Relaxed surfaces of TiMoGa6 (I41/amd)

Miller indices refer to the conventional cell with roughly a = 5.3 Å, c = 17.2 Å. A slab's termination, or an adsorbate's site, needn't be the most stable one. Unless it was free, the lattice is the bulk crystal's, which may come from another functional.

A (001) slab (12 Ga, 2 Mo and 2 Ti atoms), relaxed in RPBE with the first 8 atoms held:
16
Lattice="5.4027 0 0 0 5.4027 0 0 0 21.3107" pbc="T T F"
Ga 1.335 1.351 9.59
Ga 4.068 1.351 9.59
Ga 1.335 4.052 9.59
Ga 4.068 4.052 9.59
Ga 2.701 2.701 11.72
Ga 0 0 11.83
Mo 2.701 0 11.775
Ti 0 2.701 11.775
Ga 2.701 0 7.108
Ga 0 2.701 7.083
Ti 0 0 7.509
Mo 2.701 2.701 7.594
Ga 1.363 1.345 14.027
Ga 4.04 1.345 14.027
Ga 1.363 4.058 14.027
Ga 4.04 4.058 14.027

A (001) slab (12 Ga, 2 Mo and 2 Ti atoms), relaxed in RPBE with the first 8 atoms held:
16
Lattice="5.4027 0 0 0 5.4027 0 0 0 21.3107" pbc="T T F"
Ga 0 2.701 5.833
Ga 2.701 0 5.858
Ti 0 0 6.259
Mo 2.701 2.701 6.344
Ga 1.335 1.351 8.34
Ga 4.068 1.351 8.34
Ga 1.335 4.052 8.34
Ga 4.068 4.052 8.34
Mo 2.701 0 10.439
Ti 0 2.701 10.648
Ga 2.701 2.701 10.632
Ga 0 0 10.694
Ga 1.389 1.318 12.884
Ga 4.014 1.318 12.884
Ga 1.389 4.085 12.884
Ga 4.014 4.085 12.884

A (001) slab (12 Ga, 2 Mo and 2 Ti atoms), relaxed in RPBE with the first 8 atoms held:
16
Lattice="5.4027 0 0 0 5.4027 0 0 0 21.3107" pbc="T T F"
Ga 1.363 1.345 6.034
Ga 4.04 1.345 6.034
Ga 1.363 4.058 6.034
Ga 4.04 4.058 6.034
Ga 0 0 8.23
Mo 2.701 0 8.285
Ti 0 2.701 8.285
Ga 2.701 2.701 8.34
Ga 1.349 1.349 10.528
Ga 4.053 1.349 10.528
Ga 1.349 4.054 10.528
Ga 4.053 4.054 10.528
Mo 2.701 2.701 12.516
Ti 0 0 12.592
Ga 2.701 0 13.014
Ga 0 2.701 13.027

A (001) slab with CO added as an adsorbate (1 C, 12 Ga, 2 Mo, 1 O and 2 Ti atoms), relaxed in RPBE with the first 8 atoms held:
18
Lattice="5.4027 0 0 0 5.4027 0 0 0 21.3107" pbc="T T F"
Ga 1.363 1.345 6.034
Ga 4.04 1.345 6.034
Ga 1.363 4.058 6.034
Ga 4.04 4.058 6.034
Ga 0 0 8.23
Mo 2.701 0 8.285
Ti 0 2.701 8.285
Ga 2.701 2.701 8.34
Ga 1.345 1.341 10.516
Ga 4.056 1.341 10.516
Ga 1.344 4.061 10.516
Ga 4.055 4.061 10.516
Ti 5.398 0.001 12.527
Mo 2.699 2.7 12.642
Ga 5.4 2.702 12.935
Ga 2.697 5.401 12.936
C 2.702 2.696 14.645
O 2.709 2.691 15.813

A (001) slab with CO added as an adsorbate (1 C, 12 Ga, 2 Mo, 1 O and 2 Ti atoms), relaxed in RPBE with the first 8 atoms held:
18
Lattice="5.4027 0 0 0 5.4027 0 0 0 21.3107" pbc="T T F"
Ga 1.363 1.345 6.034
Ga 4.04 1.345 6.034
Ga 1.363 4.058 6.034
Ga 4.04 4.058 6.034
Ga 0 0 8.23
Mo 2.701 0 8.285
Ti 0 2.701 8.285
Ga 2.701 2.701 8.34
Ga 4.079 4.066 10.443
Ga 1.344 1.337 10.48
Ga 4.059 1.349 10.525
Ga 1.346 4.058 10.519
Mo 2.529 2.52 12.637
Ti 0.189 0.164 12.676
Ga 2.93 5.194 12.845
Ga 5.2 2.916 12.89
C 1.608 1.583 14.082
O 0.872 0.856 14.756
